Relaxed point defects in CaY2Cu4 (Immm)

Each is one defect in a periodic cell, named by the atoms that it adds and removes. Nearby atoms may have rearranged, and its site needn't be the most stable one. Unless it was free, the lattice is the bulk crystal's, which may come from another functional.

One interstitial H atom (Ca2Cu8HY4), relaxed in r2SCAN with the lattice free:
15
Lattice="-3.8283 0 -4.14 -7.6539 0 -0.0025 1.9101 9.1619 -10.3463" pbc="T T T"
Y -9.591 5.848 -10.528
Cu -3.835 8.021 -10.346
Cu -0.008 8.015 -10.345
Y -5.732 5.848 -10.167
H -5.747 4.689 -8.278
Cu -3.568 6.697 -8.27
Cu -0.273 6.697 -8.282
Cu -9.527 2.621 -6.237
Cu -5.793 2.621 -6.18
Y -3.811 3.491 -4.167
Cu -9.573 1.292 -4.14
Cu -5.746 1.282 -4.139
Y -0.027 3.491 -4.108
Ca -7.659 0.12 -2.07
Ca -3.832 0.064 -2.069
